Relaxed point defects in Li2MgGeSe4 (Pmn21)

Each is one defect in a periodic cell, named by the atoms that it adds and removes. Nearby atoms may have rearranged, and its site needn't be the most stable one. Unless it was free, the lattice is the bulk crystal's, which may come from another functional.

One Se vacancy (Ge6Li12Mg6Se23, charge +2), relaxed in r2SCAN+rVV10:
47
Lattice="0 7.1642 -6.6373 8.0374 0 -6.6373 -8.0374 -7.1642 -6.6373" pbc="T T T"
Se 0.329 -0.872 -17.464
Ge -0.639 0.884 -16.439
Se -0.072 1.387 -14.289
Se -0.075 -5.885 -14.224
Se -2.064 -2.374 -14.118
Se 5.865 4.763 -14.118
Se -3.964 0.925 -14.027
Se 2.01 -2.354 -13.743
Li -2.138 -4.814 -13.427
Li 2.133 2.423 -13.423
Ge -4.015 -1.31 -13.289
Mg -0.108 -0.982 -13.194
Li -2.113 2.462 -13.234
Se 4.121 5.773 -10.95
Se -4.052 -1.554 -10.938
Se 4.061 -1.244 -10.853
Se 2.025 2.405 -10.874
Se -2.114 -4.896 -10.83
Se 6.137 2.406 -10.786
Se -1.838 2.481 -10.731
Se -0.253 -0.825 -10.612
Li 6.257 4.803 -10.053
Mg -4.262 -6.246 -9.968
Li 1.906 -1.975 -9.953
Li 2.05 4.79 -9.993
Li -2.019 -2.62 -9.882
Mg 4.083 1.126 -9.93
Ge 0.126 1.449 -9.939
Mg -2.794 0.311 -9.761
Li -6.03 -2.331 -9.6
Se -4.071 0.944 -7.612
Se -0.011 1.472 -7.588
Se 2.053 -2.337 -7.479
Se 2.114 4.741 -7.461
Se -2.149 -2.279 -7.411
Se 3.889 1.015 -7.378
Li -5.957 -4.842 -7.087
Mg -0.049 6.038 -6.819
Ge 3.993 -1.217 -6.671
Mg 0.005 -0.942 -6.699
Li -2.176 2.357 -6.674
Ge -4.055 -1.151 -6.558
Li 2.014 2.421 -6.473
Se 0.106 -0.949 -4.125
Se 1.863 2.501 -3.953
Li -1.895 -2.261 -3.347
Ge -0.034 1.243 -3.312

One Se vacancy (Ge6Li12Mg6Se23, charge -2), loosely relaxed in r2SCAN+rVV10:
47
Lattice="0 7.1642 -6.6373 8.0374 0 -6.6373 -8.0374 -7.1642 -6.6373" pbc="T T T"
Se 0.034 -1.072 -17.368
Ge -0.064 1.029 -16.114
Se 0.016 -5.875 -14.22
Se 1.847 -2.461 -14.07
Se 5.99 4.78 -14.056
Se -2.087 -2.262 -14.024
Se -4.015 1.038 -13.978
Se 3.745 1.168 -13.991
Mg 0.036 -0.859 -13.617
Li -1.988 2.319 -13.254
Li 1.973 2.65 -13.267
Li -1.962 -4.745 -13.182
Ge -4.018 -1.185 -13.153
Se 3.957 -1.406 -10.973
Se -0.004 -0.845 -11.024
Se 4.058 5.823 -10.942
Se -3.975 -1.276 -10.785
Se 6.101 2.336 -10.776
Se -1.978 2.434 -10.769
Se -1.886 -4.943 -10.659
Se 1.885 2.426 -10.735
Se 1.719 -4.88 -10.593
Li 1.889 -2.381 -10.102
Mg 3.988 0.93 -10.087
Mg -4.01 -6.128 -9.954
Li -1.786 -2.469 -10.046
Ge -0.065 1.271 -10
Li 6.131 4.76 -9.972
Li -6.09 -2.432 -9.902
Mg -4.125 1.173 -9.857
Li 1.997 4.838 -9.929
Se -1.426 -2.759 -7.607
Se -0.079 1.334 -7.619
Se 2.156 -2.183 -7.531
Se 4.101 1.062 -7.457
Se 2.128 4.807 -7.37
Ge -3.882 -1.367 -6.876
Ge 4.093 -1.167 -6.688
Mg 0.054 -1.035 -6.652
Li -2.22 2.336 -6.703
Li 2.04 2.325 -6.688
Mg 0.004 6.107 -6.608
Li -6.08 -4.747 -6.49
Se -0.007 -1.017 -4.067
Se 1.912 2.311 -4.148
Li -2.058 -2.309 -3.325
Ge -0.012 1.212 -3.305

One Se vacancy (Ge6Li12Mg6Se23, charge +1, atomic moments summing to 0.6 μB), relaxed in r2SCAN+rVV10:
47
Lattice="0 7.1642 -6.6373 8.0374 0 -6.6373 -8.0374 -7.1642 -6.6373" pbc="T T T"
Se 0.375 -0.813 -17.477
Ge -1.084 0.554 -16.239
Se -0.016 1.417 -14.296
Se -0.098 -5.934 -14.247
Se -2.016 -2.343 -14.107
Se 5.89 4.769 -14.114
Se -3.961 0.963 -14.048
Se 1.999 -2.342 -13.763
Li -2.124 -4.802 -13.381
Li 2.111 2.395 -13.432
Ge -3.985 -1.28 -13.311
Mg -0.084 -0.874 -13.186
Li -2.024 2.397 -13.221
Se -4.064 -1.517 -10.957
Se 4.137 5.805 -10.957
Se -2.062 -4.865 -10.865
Se 2.018 2.432 -10.862
Se 4.027 -1.251 -10.85
Se 6.121 2.409 -10.777
Se -1.854 2.489 -10.7
Se -0.247 -0.815 -10.581
Li 6.356 4.846 -10.099
Mg -4.158 -6.139 -10.04
Li 1.88 -2.052 -9.961
Li 2.056 4.84 -10.007
Li -2.052 -2.651 -9.895
Mg 4.066 1.128 -9.943
Ge 0.121 1.461 -9.928
Mg -2.807 0.311 -9.758
Li -6.101 -2.32 -9.658
Se -4.035 0.937 -7.581
Se 0.015 1.47 -7.57
Se 2.078 -2.346 -7.473
Se 2.148 4.757 -7.488
Se -2.15 -2.313 -7.404
Se 3.902 1.021 -7.397
Li -5.995 -4.848 -7.125
Ge 4.015 -1.208 -6.674
Mg 0.007 -0.962 -6.728
Li -2.15 2.369 -6.664
Mg -0.018 6.016 -6.708
Ge -4.053 -1.177 -6.563
Li 2.046 2.447 -6.477
Se 0.079 -0.967 -4.157
Se 1.847 2.478 -3.962
Li -1.916 -2.25 -3.337
Ge -0.047 1.224 -3.323

One Li vacancy (Ge6Li11Mg6Se24, charge -1), relaxed in r2SCAN+rVV10:
47
Lattice="0 7.1642 -6.6373 8.0374 0 -6.6373 -8.0374 -7.1642 -6.6373" pbc="T T T"
Se 0.013 -1.011 -17.346
Ge -0.002 1.219 -16.569
Se 0.151 -5.717 -14.233
Se -0.041 1.283 -14.201
Se -2.092 -2.408 -14.055
Se 3.998 1.002 -14.104
Se 2.167 -2.502 -13.996
Se -4.182 0.992 -13.96
Se 5.987 4.851 -14.033
Ge -3.997 -1.219 -13.276
Mg 0.068 -1.126 -13.348
Li -2.15 2.326 -13.321
Li 2.024 2.349 -13.298
Li -1.969 -4.839 -13.247
Se -4.005 -1.356 -10.907
Se 4.03 -1.296 -10.931
Se 4.021 5.853 -10.899
Se 1.821 -4.81 -10.85
Se -1.931 2.369 -10.754
Se 1.885 2.38 -10.753
Se 6.119 2.378 -10.768
Se -1.954 -4.822 -10.697
Se 0.018 -1.017 -10.745
Mg -4.107 1.056 -10.076
Li -1.951 -2.382 -9.953
Li 1.998 -2.421 -9.999
Mg 4.019 1.065 -10.001
Ge -0.022 1.201 -9.977
Li 6.082 4.794 -9.952
Mg -4.066 -6.104 -9.89
Li -6.054 -2.397 -9.899
Li 1.966 4.807 -9.943
Se -0.004 1.31 -7.616
Se -2.086 -2.366 -7.413
Se 2.146 -2.364 -7.431
Se 4.055 1.016 -7.413
Se 2.117 4.776 -7.415
Ge -4.04 -1.225 -6.67
Mg 0.014 -1.056 -6.655
Li -2.064 2.378 -6.673
Li 2.056 2.357 -6.668
Mg 0.077 6.236 -6.664
Ge 4.048 -1.199 -6.622
Se 1.894 2.365 -4.158
Se -0.001 -0.99 -4.072
Li -1.968 -2.36 -3.314
Ge -0.004 1.241 -3.277

One Mg vacancy (Ge6Li12Mg5Se24, charge -2), relaxed in r2SCAN+rVV10:
47
Lattice="0 7.1642 -6.6373 8.0374 0 -6.6373 -8.0374 -7.1642 -6.6373" pbc="T T T"
Se 0.029 -0.98 -17.388
Ge 0.008 1.243 -16.608
Se -0.03 1.359 -14.252
Se 0.021 -5.839 -14.216
Se -2.111 -2.365 -14.059
Se -4.034 0.987 -14.077
Se 5.985 4.741 -14.071
Se 2.027 -2.351 -14.049
Se 3.961 0.99 -14.009
Li -2.044 -4.815 -13.3
Ge -4.036 -1.226 -13.277
Mg -0.028 -1.003 -13.293
Li -2.097 2.428 -13.276
Li 2.039 2.435 -13.264
Se -4.007 -1.301 -10.911
Se 3.983 -1.341 -10.904
Se 4.07 5.841 -10.922
Se -1.903 -4.761 -10.761
Se -0.004 -0.973 -10.758
Se 1.92 -4.764 -10.743
Se -1.906 2.389 -10.734
Se 1.897 2.387 -10.715
Se 6.129 2.39 -10.715
Mg -4.032 -6.106 -10.045
Mg 4.008 1.048 -9.999
Li 6.099 4.803 -9.964
Li 1.927 4.868 -10.033
Li -6.051 -2.358 -9.93
Li -1.944 -2.319 -9.878
Li 1.942 -2.321 -9.853
Mg -3.986 1.086 -9.94
Ge -0.004 1.227 -9.847
Se -0.014 1.051 -7.568
Se -2.154 -2.374 -7.399
Se 2.099 -2.349 -7.363
Se 4.056 0.962 -7.409
Se 2.123 4.743 -7.434
Ge 4.013 -1.301 -6.676
Li 1.961 2.228 -6.675
Li -1.965 2.261 -6.659
Mg 0.01 6.097 -6.723
Li -5.985 -4.77 -6.65
Ge -4.015 -1.271 -6.647
Se 0.013 -0.933 -4.233
Se 1.9 2.408 -4.098
Li -1.894 -2.295 -3.37
Ge 0 1.159 -3.327

One Mg vacancy (Ge6Li12Mg5Se24, charge -1, atomic moments summing to 0.6 μB), relaxed in r2SCAN+rVV10:
47
Lattice="0 7.1642 -6.6373 8.0374 0 -6.6373 -8.0374 -7.1642 -6.6373" pbc="T T T"
Se -0.001 -0.959 -17.35
Ge -0.027 1.266 -16.591
Se -0.005 -5.771 -14.215
Se -0.022 1.331 -14.233
Se -2.108 -2.398 -14.054
Se -3.997 1.02 -14.104
Se 6.069 4.775 -14.051
Se 3.899 1.151 -13.974
Mg 0.061 -1.09 -13.444
Li -2.111 -4.835 -13.261
Ge -3.992 -1.186 -13.271
Li -2.019 2.531 -13.312
Li 1.945 2.395 -13.037
Se 4.045 -1.35 -10.934
Se -3.986 -1.215 -10.905
Se 0.043 -1.067 -10.891
Se 4.033 5.77 -10.907
Se 1.846 -4.727 -10.791
Se -1.971 -4.766 -10.709
Se -1.931 2.384 -10.732
Se 6.09 2.388 -10.712
Se 1.826 2.336 -10.48
Mg -4.098 -6.153 -10.072
Li -6.024 -2.329 -10.029
Li -1.933 -2.311 -9.987
Li 1.883 4.883 -9.976
Li 1.987 -2.334 -9.878
Mg 4.027 1.009 -9.94
Ge -0.109 1.07 -9.925
Mg -4.081 1.168 -9.934
Li 6.082 4.795 -9.943
Se -0.229 0.657 -7.601
Se -5.782 -2.358 -7.503
Se -1.884 -1.947 -7.452
Se 2.2 -2.527 -7.409
Se 3.993 0.888 -7.363
Se 2.138 4.789 -7.388
Li -5.961 -4.779 -6.682
Ge 4.034 -1.38 -6.65
Ge -3.947 -1.09 -6.655
Li 1.868 2.106 -6.68
Mg 0.055 6.177 -6.677
Li -1.974 2.298 -6.645
Se 0.025 -0.907 -4.246
Se 1.855 2.414 -4.131
Li -1.84 -2.29 -3.341
Ge -0.03 1.182 -3.318

One Ge vacancy (Ge5Li12Mg6Se24, charge -4), loosely relaxed in r2SCAN+rVV10:
47
Lattice="0 7.1642 -6.6373 8.0374 0 -6.6373 -8.0374 -7.1642 -6.6373" pbc="T T T"
Se 0.092 -1.021 -17.176
Se -0.026 -5.931 -14.208
Se 2.059 -2.212 -14.151
Se -0.076 1.769 -14.183
Se -2.092 -2.29 -14.135
Se -4.057 0.941 -14.105
Se 3.967 1.054 -13.99
Se 6.007 4.803 -14.032
Mg -0.034 -0.618 -13.733
Li -2.073 -4.722 -13.289
Ge -3.993 -1.222 -13.223
Li -2.136 2.305 -13.076
Li 1.938 2.333 -13.097
Se 2.26 -4.497 -11.007
Se -2.169 -4.689 -10.945
Se -3.957 -1.281 -10.871
Se 4.045 -1.193 -10.891
Se 0.053 -0.982 -10.89
Se 4.044 5.715 -10.917
Se 6.147 2.337 -10.756
Se -2.007 2.298 -10.558
Se 1.894 2.462 -10.589
Li -6.059 -2.475 -10.135
Li 6.241 4.799 -10.066
Mg -3.776 -6.199 -10.027
Li -1.896 -2.51 -10.017
Li 1.999 -2.37 -10.017
Mg -4.328 1.072 -9.957
Mg 4.009 1.133 -10.006
Ge -0.032 1.16 -9.968
Li 1.97 4.854 -9.83
Se 0.025 1.146 -7.559
Se 2.169 -2.463 -7.429
Se -2.187 -2.436 -7.379
Se 4.019 0.947 -7.446
Se 2.102 4.754 -7.326
Li -5.98 -4.692 -6.72
Mg -0.009 -1.252 -6.66
Li -2.01 2.325 -6.686
Ge 4.041 -1.266 -6.64
Ge -4.057 -1.187 -6.627
Li 2.064 2.288 -6.592
Mg 0.041 6.104 -6.32
Se -0.036 -1.117 -4.063
Se 1.953 2.148 -4.08
Li -2.055 -2.436 -3.301
Ge -0.004 1.13 -3.284

One Ge vacancy (Ge5Li12Mg6Se24, charge -3, atomic moments summing to 0.6 μB), loosely relaxed in r2SCAN+rVV10:
47
Lattice="0 7.1642 -6.6373 8.0374 0 -6.6373 -8.0374 -7.1642 -6.6373" pbc="T T T"
Se -0.018 -1.351 -17.119
Mg -0.07 -0.707 -14.637
Se -0.24 1.777 -14.496
Se 0.085 -5.861 -14.158
Se 2.088 -2.211 -14.098
Se -2.125 -2.403 -14.046
Se -4.039 0.927 -14.037
Se 3.967 1.113 -14.047
Se 5.997 4.88 -13.986
Li 1.872 2.381 -13.347
Ge -4 -1.246 -13.191
Li -2.152 2.372 -13.139
Li -1.878 -4.751 -12.951
Se 0.007 -0.918 -10.977
Se 1.993 -4.778 -10.873
Se 3.989 -1.259 -10.883
Se 3.997 5.767 -10.877
Se -3.965 -1.319 -10.843
Se 6.134 2.204 -10.771
Se 1.91 2.419 -10.713
Se -1.919 2.398 -10.625
Se -1.839 -4.83 -10.438
Li 1.901 -2.465 -10.201
Mg -4.149 1.137 -10.06
Mg -3.865 -6.162 -9.954
Li -5.994 -2.539 -10.021
Li -1.856 -2.391 -10.003
Ge -0.001 1.155 -9.993
Li 6.026 4.578 -9.991
Mg 3.979 1.069 -9.919
Li 1.956 4.783 -9.818
Se 0.034 1.247 -7.591
Se 2.153 -2.329 -7.498
Se -2.175 -2.335 -7.378
Se 4.123 1.048 -7.316
Se 2.065 4.791 -7.288
Mg -0.005 -1.123 -6.651
Li -2.013 2.383 -6.699
Li -5.873 -4.647 -6.603
Ge 4.023 -1.208 -6.594
Ge -4.052 -1.102 -6.621
Li 2.053 2.329 -6.607
Mg 0.043 6.173 -6.281
Se 1.951 2.174 -4.08
Se -0.009 -1.113 -4.047
Li -2.034 -2.359 -3.256
Ge 0.016 1.112 -3.238

One interstitial Se atom (Ge6Li12Mg6Se25, charge -2), relaxed in r2SCAN+rVV10:
49
Lattice="0 7.1642 -6.6373 8.0374 0 -6.6373 -8.0374 -7.1642 -6.6373" pbc="T T T"
Se -0.237 -1.111 -17.34
Ge -0.307 1.11 -16.451
Se 0.081 -5.822 -14.207
Se 2.114 -2.157 -14.154
Se -4.093 0.808 -14.17
Se 3.996 1.203 -14.241
Se 5.962 4.781 -14.248
Se -0.276 1.275 -14.076
Se -2.122 -2.519 -13.945
Li 1.934 2.313 -13.328
Ge -4.05 -1.308 -13.242
Mg -0.023 -1.079 -13.182
Li -2.296 2.508 -13.206
Li -1.979 -4.913 -13.078
Se 4.112 -0.728 -10.993
Se 3.957 5.681 -11.002
Se -4.027 -1.258 -10.895
Se 6.302 2.54 -10.852
Se 2.031 2.495 -10.754
Se 1.508 -4.966 -10.684
Se -1.585 2.12 -10.69
Se -2.194 -4.81 -10.593
Se 0.32 -1.202 -10.646
Li 2.436 -2.523 -10.178
Mg -4.073 1.25 -10.217
Mg -4.147 -6.302 -10.06
Li -6.135 -2.262 -10.025
Li -1.896 -2.288 -10.019
Ge 0.306 1.069 -9.906
Mg 4.181 1.485 -9.93
Li 1.878 4.813 -9.864
Li 5.961 4.773 -9.803
Se 2.141 -2.42 -7.579
Se -2.092 -2.183 -7.5
Se 0.21 1.261 -7.52
Se 4.114 0.963 -7.37
Se 2.056 4.685 -7.334
Li -1.95 2.335 -6.818
Ge 4.043 -1.326 -6.738
Mg 0.076 -1.092 -6.659
Ge -3.999 -0.975 -6.698
Li -5.844 -4.626 -6.556
Mg -0.046 6.11 -6.64
Li 2.169 2.295 -6.525
Se -4.027 -3.827 -5.005
Se -0.055 -1.012 -4.063
Se 1.931 2.371 -4.036
Li -2.247 -2.534 -3.651
Ge 0.005 1.223 -3.303

One interstitial Se atom (Ge6Li12Mg6Se25, charge -1, atomic moments summing to 0.6 μB), relaxed in r2SCAN+rVV10:
49
Lattice="0 7.1642 -6.6373 8.0374 0 -6.6373 -8.0374 -7.1642 -6.6373" pbc="T T T"
Se -0.224 -1.163 -17.341
Ge -0.278 1.05 -16.485
Se 0.059 -5.812 -14.205
Se 2.103 -2.13 -14.235
Se 4.008 1.254 -14.211
Se 5.95 4.79 -14.185
Se -4.104 0.929 -14.066
Se -0.265 1.301 -14.123
Se -2.133 -2.454 -13.956
Li 1.914 2.315 -13.32
Ge -4.042 -1.238 -13.221
Mg -0.027 -1.049 -13.229
Li -2.257 2.584 -13.223
Li -2.01 -4.873 -13.135
Se 4.126 -0.919 -11.103
Se -4.005 -1.229 -10.876
Se 3.963 5.707 -10.933
Se 2.057 2.392 -10.756
Se 6.231 2.423 -10.829
Se 1.547 -4.989 -10.693
Se 0.289 -1.205 -10.69
Se -1.588 2.15 -10.727
Se -2.136 -4.855 -10.643
Mg -4.039 1.267 -10.159
Li 2.287 -2.552 -10.05
Li -6.109 -2.298 -10.097
Li -1.895 -2.348 -10.091
Mg -4.131 -6.259 -9.981
Ge 0.278 1.039 -9.927
Mg 4.154 1.301 -9.878
Li 1.907 4.744 -9.879
Li 5.957 4.701 -9.824
Se -2.081 -2.17 -7.579
Se 0.182 1.277 -7.559
Se 2.127 -2.416 -7.501
Se 4.082 0.948 -7.342
Se 2.082 4.744 -7.34
Ge -3.998 -0.971 -6.846
Li -1.932 2.358 -6.777
Ge 4.033 -1.318 -6.66
Li -5.931 -4.545 -6.575
Mg 0.058 -1.064 -6.65
Li 2.144 2.332 -6.554
Mg -0.034 6.125 -6.635
Se -4.049 -3.655 -4.959
Se -0.013 -1.032 -4.057
Se 1.919 2.352 -4.057
Li -2.063 -2.519 -3.518
Ge 0.009 1.203 -3.292

One interstitial Mg atom (Ge6Li12Mg7Se24, charge +2), relaxed in r2SCAN+rVV10:
49
Lattice="0 7.1642 -6.6373 8.0374 0 -6.6373 -8.0374 -7.1642 -6.6373" pbc="T T T"
Se 0.004 -0.922 -17.541
Ge -0.074 1.276 -16.568
Se 2.093 -2.155 -14.183
Se -0.046 1.375 -14.241
Se 0.115 -5.91 -14.103
Se -1.938 -2.453 -14.09
Se 5.687 4.565 -14.131
Se -4.028 0.953 -14.029
Se 4.025 1.097 -13.931
Ge -3.79 -1.304 -13.336
Li -2.087 2.432 -13.266
Li -2.011 -4.882 -13.227
Mg 0.043 -0.958 -13.222
Li 2.002 2.395 -13.184
Mg -6.04 0.094 -12.289
Se -4.043 -1.196 -10.95
Se 3.959 -1.375 -10.906
Se 4.064 5.76 -10.87
Se 1.939 -4.872 -10.795
Se -1.798 2.417 -10.756
Se -1.945 -4.719 -10.72
Se -0.057 -0.99 -10.672
Se 1.969 2.346 -10.658
Se 6.181 2.304 -10.587
Mg -4.006 -6.168 -10.037
Li -6.085 -2.386 -10.035
Li 6.159 4.742 -10.019
Li 1.911 -2.352 -9.919
Li -2.01 -2.312 -9.853
Mg 4.033 0.968 -9.92
Ge 0.053 1.225 -9.878
Li 2.036 4.739 -9.85
Mg -3.817 1.173 -9.828
Se 0.027 1.352 -7.522
Se 1.976 -2.381 -7.375
Se -2.137 -2.317 -7.369
Se 4.079 0.907 -7.341
Se 2.156 4.853 -7.279
Mg -0.367 5.964 -6.962
Li -5.971 -4.434 -6.753
Ge 3.911 -1.309 -6.59
Ge -4.026 -1.142 -6.607
Mg -0.05 -1.013 -6.554
Li 2.114 2.325 -6.618
Li -1.998 2.287 -6.461
Se 1.944 2.354 -4.061
Se 0.054 -1.05 -3.938
Li -2.006 -2.357 -3.366
Ge 0.081 1.18 -3.244

One interstitial Mg atom (Ge6Li12Mg7Se24, charge +1, atomic moments summing to 0.6 μB), relaxed in r2SCAN+rVV10:
49
Lattice="0 7.1642 -6.6373 8.0374 0 -6.6373 -8.0374 -7.1642 -6.6373" pbc="T T T"
Se 0.02 -0.916 -17.543
Ge -0.075 1.277 -16.58
Se 2.112 -2.128 -14.169
Se -0.047 1.406 -14.241
Se 0.095 -5.96 -14.114
Se -1.685 -2.544 -14.14
Se 5.642 4.596 -14.131
Se -4.056 1.039 -14.004
Se 4.039 1.11 -13.927
Ge -3.711 -1.376 -13.426
Li -2.11 2.431 -13.258
Li -1.989 -4.877 -13.238
Mg 0.068 -0.935 -13.226
Li 2.011 2.394 -13.186
Mg -5.971 0.028 -12.345
Se 3.975 -1.367 -10.903
Se -4.033 -1.205 -10.928
Se 1.938 -4.888 -10.821
Se 4.058 5.79 -10.835
Se -1.955 -4.717 -10.723
Se -0.03 -0.987 -10.668
Se -1.82 2.406 -10.736
Se 1.958 2.36 -10.654
Se 6.152 2.285 -10.617
Mg -4.027 -6.126 -9.959
Li -6.062 -2.371 -10.023
Li 6.191 4.729 -10.012
Li 1.933 -2.378 -9.923
Li -2.025 -2.299 -9.874
Mg 4.017 0.973 -9.909
Ge 0.044 1.226 -9.875
Mg -3.846 1.115 -9.837
Li 2.008 4.752 -9.786
Se 0.019 1.336 -7.521
Se 1.972 -2.374 -7.363
Se -2.119 -2.322 -7.375
Se 4.042 0.942 -7.327
Se 1.99 4.839 -7.249
Mg -0.364 5.911 -6.935
Li -6.009 -4.439 -6.797
Ge 3.892 -1.274 -6.559
Ge -4.004 -1.136 -6.613
Mg -0.059 -1.018 -6.56
Li 2.07 2.374 -6.612
Li -1.992 2.317 -6.485
Se 1.914 2.36 -4.058
Se 0.051 -1.049 -3.966
Li -1.995 -2.357 -3.361
Ge 0.057 1.175 -3.242

One interstitial Ge atom (Ge7Li12Mg6Se24, charge +4), loosely relaxed in r2SCAN+rVV10:
49
Lattice="0 7.1642 -6.6373 8.0374 0 -6.6373 -8.0374 -7.1642 -6.6373" pbc="T T T"
Se 0.056 -1.082 -17.056
Ge 0.167 1.219 -16.583
Mg -0.454 -1.102 -14.282
Se -2.366 -2.67 -14.181
Se 0.039 -5.87 -14.14
Se 0.207 1.361 -14.123
Se -3.881 0.836 -14.012
Se 4 0.886 -14.007
Se 2.206 -2.256 -13.896
Se 5.88 4.841 -13.928
Li 2.114 2.856 -13.297
Ge -4.094 -1.369 -13.246
Li -2.013 2.227 -13.193
Li -1.946 -4.879 -13.111
Ge 1.954 0.02 -12.38
Se -0.017 -0.876 -11.157
Se 3.908 -1.142 -11.039
Se -3.878 -1.462 -10.88
Se 3.817 5.717 -10.92
Se 2.013 -4.843 -10.806
Se 1.952 2.109 -10.84
Se 6.246 2.399 -10.74
Se -1.984 2.454 -10.72
Se -1.83 -4.946 -10.598
Li 1.892 -2.453 -10.112
Mg -4.001 0.938 -10.09
Li 5.911 4.777 -10.094
Li -1.837 -2.559 -10.04
Ge -0.15 1.239 -9.955
Mg -4.019 -6.28 -9.945
Li -5.932 -2.474 -9.895
Li 1.77 4.905 -9.819
Mg 4.297 1.165 -9.733
Se 2.096 -2.135 -7.645
Se -0.139 1.32 -7.643
Se -1.845 -2.547 -7.488
Se 1.959 4.742 -7.304
Se 4.018 1.106 -7.226
Ge -3.663 -1.381 -6.761
Li -5.879 -4.912 -6.732
Ge 3.969 -1.142 -6.605
Mg 0.092 -0.995 -6.585
Li -2.117 2.447 -6.574
Li 1.941 2.348 -6.528
Mg -0.065 6.115 -6.498
Se -0.221 -1.011 -4.053
Se 1.954 2.285 -3.997
Ge 0.031 1.192 -3.212
Li -2.045 -2.399 -3.083

One interstitial Ge atom (Ge7Li12Mg6Se24, charge +3, atomic moments summing to 0.7 μB), loosely relaxed in r2SCAN+rVV10:
49
Lattice="0 7.1642 -6.6373 8.0374 0 -6.6373 -8.0374 -7.1642 -6.6373" pbc="T T T"
Se 0.035 -1.062 -17.116
Ge 0.087 1.237 -16.586
Mg -0.266 -1.174 -14.266
Se 0.021 -5.884 -14.161
Se -2.302 -2.613 -14.152
Se 0.097 1.351 -14.165
Se 4.052 0.928 -14.064
Se -3.932 0.878 -14.013
Se 5.9 4.82 -13.96
Se 2.19 -2.346 -13.944
Ge -4.068 -1.33 -13.252
Li 2.108 2.689 -13.35
Li -1.982 -4.886 -13.172
Li -2.049 2.252 -13.188
Ge 1.901 0.023 -12.276
Se 3.935 -1.198 -11.013
Se -0.041 -0.89 -10.991
Se -3.933 -1.413 -10.891
Se 3.892 5.746 -10.903
Se 1.958 -4.82 -10.786
Se 1.929 2.218 -10.777
Se -1.878 -4.904 -10.67
Se 6.228 2.382 -10.742
Se -1.954 2.466 -10.701
Mg -4.009 0.985 -10.083
Li -1.907 -2.525 -10.023
Li 1.894 -2.433 -10.04
Li 5.948 4.754 -10.047
Mg -4.015 -6.239 -9.946
Li -5.959 -2.468 -9.928
Ge -0.122 1.26 -9.893
Li 1.844 4.856 -9.867
Mg 4.24 1.141 -9.792
Se 2.111 -2.226 -7.558
Se -0.068 1.327 -7.582
Se -1.909 -2.511 -7.475
Se 4.016 1.062 -7.274
Se 2.012 4.741 -7.342
Ge -3.746 -1.33 -6.771
Li -5.922 -4.912 -6.698
Ge 3.996 -1.174 -6.596
Mg 0.074 -1.023 -6.595
Li -2.078 2.423 -6.587
Li 1.999 2.356 -6.535
Mg -0.033 6.09 -6.536
Se -0.137 -1.027 -4.052
Se 1.946 2.297 -4.016
Ge 0.033 1.179 -3.237
Li -2.025 -2.352 -3.137

One interstitial Ge atom (Ge7Li12Mg6Se24, charge +1, atomic moments summing to 0.6 μB), loosely relaxed in r2SCAN+rVV10:
49
Lattice="0 7.1642 -6.6373 8.0374 0 -6.6373 -8.0374 -7.1642 -6.6373" pbc="T T T"
Se 0.064 -0.993 -17.428
Ge -0.018 1.199 -16.584
Ge 4.013 3.476 -15.617
Se -0.028 -5.883 -14.257
Se 4.007 1.233 -14.215
Se -0.029 1.288 -14.239
Se -2.101 -2.433 -14.141
Se 5.917 4.819 -14.133
Se 2.037 -2.444 -14.001
Se -4.063 0.907 -14.023
Li -2.026 -4.799 -13.265
Ge -4.016 -1.336 -13.323
Mg -0.039 -1.09 -13.349
Li -2.107 2.321 -13.328
Li 1.977 2.374 -13.285
Se -4.03 -1.562 -10.966
Se 4.087 5.827 -10.935
Se 4.012 -1.264 -10.836
Se -0.143 -0.924 -10.766
Se 1.884 2.404 -10.78
Se 6.14 2.366 -10.767
Se -1.893 -4.785 -10.747
Se 1.946 -4.797 -10.719
Se -1.976 2.416 -10.745
Li 1.831 -2.232 -10.161
Mg -4.014 0.796 -10.16
Mg -4.006 -6.113 -9.978
Mg 4.009 1.118 -9.96
Ge -0.013 1.269 -9.956
Li 2.032 4.796 -9.996
Li 6.159 4.784 -10.02
Li -6.114 -2.386 -9.858
Li -1.951 -2.418 -9.881
Se -0.008 1.359 -7.61
Se 2.124 -2.321 -7.481
Se 2.12 4.689 -7.499
Se -2.098 -2.445 -7.394
Se 4.006 1.064 -7.384
Li -6.01 -4.842 -6.659
Ge -4.052 -1.208 -6.653
Mg -0.099 -1.019 -6.743
Mg 0.121 6.099 -6.722
Ge 4.028 -1.133 -6.625
Li 2.023 2.348 -6.571
Li -2.031 2.378 -6.617
Se 0.152 -0.954 -4.183
Se 1.93 2.414 -4.071
Li -1.827 -2.195 -3.513
Ge 0.029 1.238 -3.339

Se in place of one Li atom (Ge6Li11Mg6Se25, charge +1), loosely relaxed in r2SCAN+rVV10:
48
Lattice="0 7.1642 -6.6373 8.0374 0 -6.6373 -8.0374 -7.1642 -6.6373" pbc="T T T"
Se 0.077 -0.98 -17.396
Ge -0.091 1.201 -16.616
Se 0.075 -5.887 -14.316
Se 0.04 1.372 -14.276
Se -2.114 -2.459 -14.07
Se -3.84 0.854 -14.083
Se 3.987 1.033 -14.064
Se 5.921 4.769 -14.074
Se 2.088 -2.23 -13.925
Li -1.978 -4.917 -13.339
Ge -4.049 -1.363 -13.267
Mg -0.201 -0.959 -13.252
Li -2.035 2.431 -13.259
Li 2.063 2.411 -13.235
Se -4.043 -1.38 -10.905
Se 4.109 -1.265 -10.857
Se 4.06 5.811 -10.913
Se -1.936 -4.78 -10.79
Se -1.868 2.407 -10.767
Se 6.124 2.399 -10.779
Se -0.016 -0.963 -10.709
Se 1.93 2.396 -10.738
Se 1.991 -4.684 -10.467
Mg -4.091 -6.129 -10.072
Li -1.96 -2.37 -9.978
Mg -3.823 0.972 -9.98
Li 1.987 4.82 -9.976
Li 6.13 4.802 -9.982
Li -6.078 -2.452 -9.922
Li 2.015 -2.133 -9.917
Mg 4.053 1.123 -9.946
Ge 0.03 1.266 -9.939
Se -0.02 1.34 -7.596
Se -2.129 -2.355 -7.454
Se 2.128 -2.377 -7.432
Se 4.007 0.997 -7.377
Se 2.079 4.729 -7.444
Mg 0.02 -1.048 -6.717
Mg -0.026 6.11 -6.736
Ge 4.035 -1.227 -6.632
Ge -3.913 -1.123 -6.55
Li 2.035 2.333 -6.626
Li -2.066 2.38 -6.64
Se -5.397 -4.4 -6.159
Se 0.025 -1.031 -4.16
Se 1.864 2.369 -4.125
Ge -0.049 1.171 -3.352
Li -1.898 -2.36 -3.305
